Relaxed structures: Fm-3m SrS(100) on P-4m2 Ga2AsP(100) [zincblende (110)]

6 cells of SrS(100) on 5 of Ga2AsP(100), with [01-3] along [02-1]; the film is strained by +2.7% and −2.7% in the plane and +0.2% along its normal. The learned potential PET-MAD placed the film on the substrate, for up to three pairs of terminations. DFT then relaxed up to 6 Å on each side of the interface, with the rest of the substrate held and the rest of the film rigid, and the same atoms of each slab alone.

The interface (30 As, 60 Ga, 30 P, 36 S and 36 Sr atoms), relaxed in r2SCAN+rVV10:
192
Lattice="-7.8245 5.5611 0 -3.9122 -11.1223 0 0 0 53.76" pbc="T T F"
As -3.912 -10.952 6.978
As -7.824 -5.391 6.978
As -3.912 -5.391 6.978
As -7.824 0.17 6.978
As -3.912 0.17 6.978
Ga -9.781 -6.575 7.714
Ga -5.869 -6.575 7.714
Ga -9.781 -1.014 7.714
Ga -5.869 -1.014 7.714
Ga -1.956 -1.014 7.714
Ga -3.906 -9.687 9.1
Ga -7.818 -4.126 9.1
Ga -3.906 -4.126 9.1
Ga -7.818 1.435 9.1
Ga -3.906 1.435 9.1
P -5.863 -8.339 9.247
P -9.775 -2.777 9.247
P -5.863 -2.777 9.247
P -1.951 -2.777 9.247
P -5.863 2.784 9.247
As -3.908 -11.084 11.14
As -7.821 -5.523 11.14
As -3.908 -5.523 11.14
As -7.821 0.038 11.14
As -3.908 0.038 11.14
Ga -5.864 -6.972 11.198
Ga -9.776 -1.411 11.198
Ga -5.864 -1.411 11.198
Ga -1.952 -1.411 11.198
Ga -5.864 4.15 11.198
Ga -3.912 -9.683 13.125
P -5.868 -8.342 13.125
Ga -7.825 -4.122 13.125
Ga -3.912 -4.122 13.125
P -9.781 -2.781 13.125
P -5.868 -2.781 13.125
P -1.956 -2.781 13.125
Ga -7.825 1.439 13.125
Ga -3.912 1.439 13.125
P -5.868 2.781 13.125
Ga -5.868 -7 15.081
As -7.824 -5.561 15.081
As -3.912 -5.561 15.081
Ga -9.781 -1.439 15.081
Ga -5.868 -1.439 15.081
Ga -1.956 -1.439 15.081
As -7.824 0 15.081
As -3.912 0 15.081
As 0 0 15.081
Ga -5.868 4.122 15.081
Ga -3.912 -9.683 17.037
P -5.868 -8.342 17.037
Ga -7.825 -4.122 17.037
Ga -3.912 -4.122 17.037
P -9.781 -2.781 17.037
P -5.868 -2.781 17.037
P -1.956 -2.781 17.037
Ga -7.825 1.439 17.037
Ga -3.912 1.439 17.037
P -5.868 2.781 17.037
Ga -5.868 -7 18.994
As -7.824 -5.561 18.994
As -3.912 -5.561 18.994
Ga -9.781 -1.439 18.994
Ga -5.868 -1.439 18.994
Ga -1.956 -1.439 18.994
As -7.824 0 18.994
As -3.912 0 18.994
As 0 0 18.994
Ga -5.868 4.122 18.994
Ga -3.912 -9.683 20.95
P -5.868 -8.342 20.95
Ga -7.825 -4.122 20.95
Ga -3.912 -4.122 20.95
P -9.781 -2.781 20.95
P -5.868 -2.781 20.95
P -1.956 -2.781 20.95
Ga -7.825 1.439 20.95
Ga -3.912 1.439 20.95
P -5.868 2.781 20.95
Ga -5.868 -7 22.906
As -7.824 -5.561 22.906
As -3.912 -5.561 22.906
Ga -9.781 -1.439 22.906
Ga -5.868 -1.439 22.906
Ga -1.956 -1.439 22.906
As -7.824 0 22.906
As -3.912 0 22.906
As 0 0 22.906
Ga -5.868 4.122 22.906
P -5.888 -8.386 24.819
Ga -7.81 -4.106 24.839
Ga -3.901 -4.081 24.82
P -5.867 2.759 24.839
Ga -3.922 -9.696 24.854
P -9.783 -2.784 24.85
P -5.859 -2.744 24.857
P -1.959 -2.74 24.877
Ga -7.841 1.45 24.889
Ga -3.925 1.374 24.959
Ga -5.843 -7.04 26.735
As -3.916 -5.607 26.722
As -7.832 -5.653 26.751
Ga -9.724 -1.4 26.779
Ga -5.861 -1.381 26.817
As -0.051 -0.058 26.819
Ga -5.913 4.068 26.799
Ga -2.053 -1.483 26.923
As -7.81 0.049 26.882
As -3.913 0.085 27.085
Ga -7.82 -3.824 28.249
Ga -3.868 -9.301 28.275
Ga -3.985 -3.831 28.292
P -5.742 -8.056 28.849
P -9.73 -2.645 28.788
P -5.908 -2.646 28.811
P -5.956 2.95 28.811
P -2.035 -2.789 28.904
Ga -7.803 1.449 28.908
Ga -3.869 1.908 28.993
S -7.489 0.401 31.052
Sr -4.362 -0.907 31.497
S -3.586 1.901 31.475
Sr -6.335 -6.282 31.654
S -9.25 -5.249 31.749
Sr -8.369 -2.48 31.652
Sr -4.353 -9.888 31.792
Sr -2.506 -4.315 31.783
Sr -6.439 3.181 31.769
S -3.447 -7.094 31.887
S -5.394 -3.562 31.91
S -1.439 -1.493 31.955
S -4.493 -0.657 34.649
S -6.419 -6.274 34.715
Sr -9.292 -5.267 34.722
S -8.322 -2.463 34.706
Sr -3.471 2.084 34.719
S -6.359 3.038 34.742
S -4.442 -9.898 34.753
Sr -3.453 -7.123 34.766
S -2.42 -4.355 34.764
Sr -5.422 -3.463 34.77
Sr -1.514 -1.558 34.793
Sr -7.359 0.286 34.789
Sr -4.431 -9.923 37.752
S -3.453 -7.143 37.752
Sr -6.387 -6.216 37.752
S -9.321 -5.289 37.752
Sr -2.475 -4.362 37.752
S -5.409 -3.435 37.752
Sr -8.343 -2.508 37.752
S -1.497 -1.581 37.752
Sr -4.431 -0.655 37.752
S -7.365 0.272 37.752
S -3.453 2.126 37.752
Sr -6.387 3.053 37.752
S -4.431 -9.923 40.772
Sr -3.453 -7.143 40.772
S -6.387 -6.216 40.772
Sr -9.321 -5.289 40.772
S -2.475 -4.362 40.772
Sr -5.409 -3.435 40.772
S -8.343 -2.508 40.772
Sr -1.497 -1.581 40.772
S -4.431 -0.655 40.772
Sr -7.365 0.272 40.772
Sr -3.453 2.126 40.772
S -6.387 3.053 40.772
Sr -4.424 -9.923 43.793
S -3.45 -7.139 43.777
Sr -6.38 -6.215 43.793
S -9.318 -5.285 43.777
Sr -2.468 -4.362 43.793
S -5.406 -3.431 43.777
Sr -8.336 -2.508 43.793
S -1.494 -1.578 43.777
Sr -4.424 -0.654 43.793
S -7.362 0.276 43.777
S -3.45 2.13 43.777
Sr -6.38 3.053 43.793
Sr -3.448 -7.144 46.733
Sr -9.317 -5.29 46.733
Sr -5.404 -3.436 46.733
Sr -1.492 -1.583 46.733
Sr -7.361 0.271 46.733
Sr -3.448 2.125 46.733
S -4.426 -9.924 46.781
S -6.382 -6.216 46.781
S -2.47 -4.362 46.781
S -8.338 -2.509 46.781
S -4.426 -0.655 46.781
S -6.382 3.053 46.781

The strained slab of Fm-3m SrS(100) alone (36 S and 36 Sr atoms), relaxed in r2SCAN+rVV10:
72
Lattice="-7.8245 5.5611 0 -3.9122 -11.1223 0 0 0 28.8" pbc="T T F"
Sr -4.432 -9.919 6.928
S -3.453 -7.138 6.878
Sr -6.387 -6.211 6.929
S -9.323 -5.284 6.879
Sr -2.476 -4.358 6.929
S -5.408 -3.429 6.878
Sr -8.344 -2.504 6.929
S -1.497 -1.577 6.879
Sr -4.432 -0.649 6.929
S -7.364 0.276 6.879
S -3.455 2.13 6.884
Sr -6.388 3.057 6.928
S -4.435 -9.916 9.887
Sr -3.455 -7.136 9.869
S -6.391 -6.209 9.888
Sr -9.323 -5.283 9.869
S -2.479 -4.354 9.887
Sr -5.412 -3.429 9.869
S -8.347 -2.501 9.887
Sr -1.499 -1.575 9.869
S -4.434 -0.647 9.886
Sr -7.368 0.278 9.869
Sr -3.456 2.132 9.87
S -6.39 3.06 9.887
Sr -4.436 -9.916 12.893
S -3.458 -7.135 12.893
Sr -6.392 -6.208 12.893
S -9.326 -5.281 12.893
Sr -2.48 -4.355 12.893
S -5.414 -3.428 12.893
Sr -8.348 -2.501 12.893
S -1.502 -1.574 12.893
Sr -4.436 -0.647 12.893
S -7.37 0.28 12.893
S -3.458 2.133 12.893
Sr -6.392 3.06 12.893
S -4.436 -9.916 15.913
Sr -3.458 -7.135 15.913
S -6.392 -6.208 15.913
Sr -9.326 -5.281 15.913
S -2.48 -4.355 15.913
Sr -5.414 -3.428 15.913
S -8.348 -2.501 15.913
Sr -1.502 -1.574 15.913
S -4.436 -0.647 15.913
Sr -7.37 0.28 15.913
Sr -3.458 2.133 15.913
S -6.392 3.06 15.913
Sr -4.429 -9.915 18.934
S -3.455 -7.131 18.918
Sr -6.385 -6.208 18.934
S -9.323 -5.278 18.918
Sr -2.473 -4.354 18.934
S -5.411 -3.424 18.918
Sr -8.341 -2.501 18.934
S -1.499 -1.57 18.918
Sr -4.429 -0.647 18.934
S -7.367 0.284 18.918
S -3.455 2.137 18.918
Sr -6.385 3.061 18.934
S -4.431 -9.916 21.922
Sr -3.453 -7.137 21.875
S -6.387 -6.209 21.922
Sr -9.322 -5.283 21.875
S -2.475 -4.355 21.922
Sr -5.41 -3.429 21.875
S -8.344 -2.501 21.922
Sr -1.497 -1.575 21.875
S -4.431 -0.648 21.922
Sr -7.366 0.278 21.875
Sr -3.453 2.132 21.875
S -6.387 3.06 21.922

The interface (30 As, 60 Ga, 30 P, 36 S and 36 Sr atoms), relaxed in r2SCAN+rVV10:
192
Lattice="-7.8245 5.5611 0 -3.9122 -11.1223 0 0 0 53.76" pbc="T T F"
P -5.868 -8.175 6.758
P -9.78 -2.614 6.758
P -5.868 -2.614 6.758
P -1.956 -2.614 6.758
P -5.868 2.947 6.758
Ga -3.914 -9.314 7.3
Ga -7.826 -3.753 7.3
Ga -3.914 -3.753 7.3
Ga -7.826 1.808 7.3
Ga -3.914 1.808 7.3
Ga -5.863 -7.006 8.826
Ga -9.775 -1.445 8.826
Ga -5.863 -1.445 8.826
Ga -1.951 -1.445 8.826
Ga -5.863 4.116 8.826
As -7.82 -5.57 8.87
As -3.908 -5.57 8.87
As -7.82 -0.009 8.87
As -3.908 -0.009 8.87
As -7.82 5.553 8.87
Ga -3.91 -9.679 10.841
P -5.867 -8.326 10.827
Ga -7.823 -4.118 10.841
Ga -3.91 -4.118 10.841
P -9.779 -2.765 10.827
P -5.867 -2.765 10.827
P -1.955 -2.765 10.827
Ga -7.823 1.444 10.841
Ga -3.91 1.443 10.841
P -5.867 2.796 10.827
Ga -5.868 -7 12.788
As -7.824 -5.561 12.788
As -3.912 -5.561 12.788
Ga -9.781 -1.439 12.788
Ga -5.868 -1.439 12.788
Ga -1.956 -1.439 12.788
As -7.824 0 12.788
As -3.912 0 12.788
As 0 0 12.788
Ga -5.868 4.122 12.788
Ga -3.912 -9.683 14.744
P -5.868 -8.342 14.744
Ga -7.825 -4.122 14.744
Ga -3.912 -4.122 14.744
P -9.781 -2.781 14.744
P -5.868 -2.781 14.744
P -1.956 -2.781 14.744
Ga -7.825 1.439 14.744
Ga -3.912 1.439 14.744
P -5.868 2.781 14.744
Ga -5.868 -7 16.7
As -7.824 -5.561 16.7
As -3.912 -5.561 16.7
Ga -9.781 -1.439 16.7
Ga -5.868 -1.439 16.7
Ga -1.956 -1.439 16.7
As -7.824 0 16.7
As -3.912 0 16.7
As 0 0 16.7
Ga -5.868 4.122 16.7
Ga -3.912 -9.683 18.656
P -5.868 -8.342 18.656
Ga -7.825 -4.122 18.656
Ga -3.912 -4.122 18.656
P -9.781 -2.781 18.656
P -5.868 -2.781 18.656
P -1.956 -2.781 18.656
Ga -7.825 1.439 18.656
Ga -3.912 1.439 18.656
P -5.868 2.781 18.656
Ga -5.868 -7 20.612
As -7.824 -5.561 20.612
As -3.912 -5.561 20.612
Ga -9.781 -1.439 20.612
Ga -5.868 -1.439 20.612
Ga -1.956 -1.439 20.612
As -7.824 0 20.612
As -3.912 0 20.612
As 0 0 20.612
Ga -5.868 4.122 20.612
Ga -3.912 -9.683 22.568
P -5.868 -8.342 22.568
Ga -7.825 -4.122 22.568
Ga -3.912 -4.122 22.568
P -9.781 -2.781 22.568
P -5.868 -2.781 22.568
P -1.956 -2.781 22.568
Ga -7.825 1.439 22.568
Ga -3.912 1.439 22.568
P -5.868 2.781 22.568
Ga -5.872 -6.994 24.504
As -3.914 -5.547 24.538
Ga -9.775 -1.422 24.491
Ga -5.867 -1.418 24.502
Ga -1.957 -1.417 24.498
Ga -5.871 4.132 24.513
As -3.912 -11.095 24.564
As -7.827 -5.542 24.556
As -7.824 0.036 24.567
As -3.911 0.033 24.554
P -9.775 -2.794 26.444
P -5.849 -2.801 26.445
P -5.875 -8.35 26.481
P -1.965 -2.773 26.457
P -5.874 2.775 26.484
Ga -3.911 -9.694 26.592
Ga -3.89 -4.154 26.556
Ga -7.806 -4.127 26.569
Ga -7.84 1.43 26.611
Ga -3.934 1.403 26.6
Ga -9.777 -1.018 27.936
Ga -5.832 -6.563 27.985
Ga -5.887 -1.085 28.018
Ga -1.978 -1.048 28.029
Ga -9.768 -6.627 28.066
As -3.926 -10.972 28.718
As -7.804 -5.391 28.678
As -3.876 -5.368 28.716
As -7.824 0.14 28.718
As -3.948 0.149 28.734
S -8.633 -7.355 31.816
S -6.619 -1.789 31.805
Sr -7.644 -4.553 31.909
S -10.546 -3.574 31.918
Sr -9.586 -0.807 31.931
Sr -5.672 0.997 31.859
S -8.635 1.981 31.918
Sr -5.665 -8.293 31.979
S -4.739 -5.513 31.995
Sr -3.717 -2.729 31.951
S -2.713 0.051 31.984
Sr -7.635 4.748 31.955
S -5.686 -8.269 34.92
Sr -8.616 -7.339 34.876
Sr -4.704 -5.487 34.927
S -7.638 -4.556 34.902
Sr -10.555 -3.616 34.902
S -3.729 -2.708 34.915
Sr -6.649 -1.775 34.873
S -9.569 -0.837 34.901
Sr -2.747 0.07 34.921
S -5.68 1.003 34.875
Sr -8.603 1.945 34.897
S -7.615 4.724 34.921
Sr -5.675 -8.261 37.913
S -8.609 -7.335 37.913
S -4.697 -5.481 37.913
Sr -7.631 -4.554 37.913
S -10.565 -3.627 37.913
Sr -3.719 -2.7 37.913
S -6.653 -1.773 37.913
Sr -9.587 -0.847 37.913
S -2.741 0.08 37.913
Sr -5.675 1.007 37.913
S -8.609 1.934 37.913
Sr -7.631 4.714 37.913
S -5.675 -8.261 40.933
Sr -8.609 -7.335 40.933
Sr -4.697 -5.481 40.933
S -7.631 -4.554 40.933
Sr -10.565 -3.627 40.933
S -3.719 -2.7 40.933
Sr -6.653 -1.773 40.933
S -9.587 -0.847 40.933
Sr -2.741 0.08 40.933
S -5.675 1.007 40.933
Sr -8.609 1.934 40.933
S -7.631 4.714 40.933
S -8.606 -7.331 43.938
S -4.694 -5.477 43.938
S -10.562 -3.623 43.938
S -6.65 -1.77 43.938
S -2.738 0.084 43.938
S -8.606 1.938 43.938
Sr -5.668 -8.261 43.955
Sr -7.624 -4.554 43.955
Sr -3.712 -2.7 43.955
Sr -9.58 -0.846 43.955
Sr -5.668 1.008 43.955
Sr -7.624 4.715 43.955
S -5.67 -8.262 46.942
Sr -8.604 -7.336 46.895
Sr -4.692 -5.482 46.895
S -7.626 -4.554 46.942
Sr -10.56 -3.629 46.895
S -3.714 -2.701 46.942
Sr -6.648 -1.775 46.895
S -9.582 -0.847 46.942
Sr -2.736 0.079 46.895
S -5.67 1.007 46.942
Sr -8.604 1.933 46.895
S -7.626 4.714 46.942
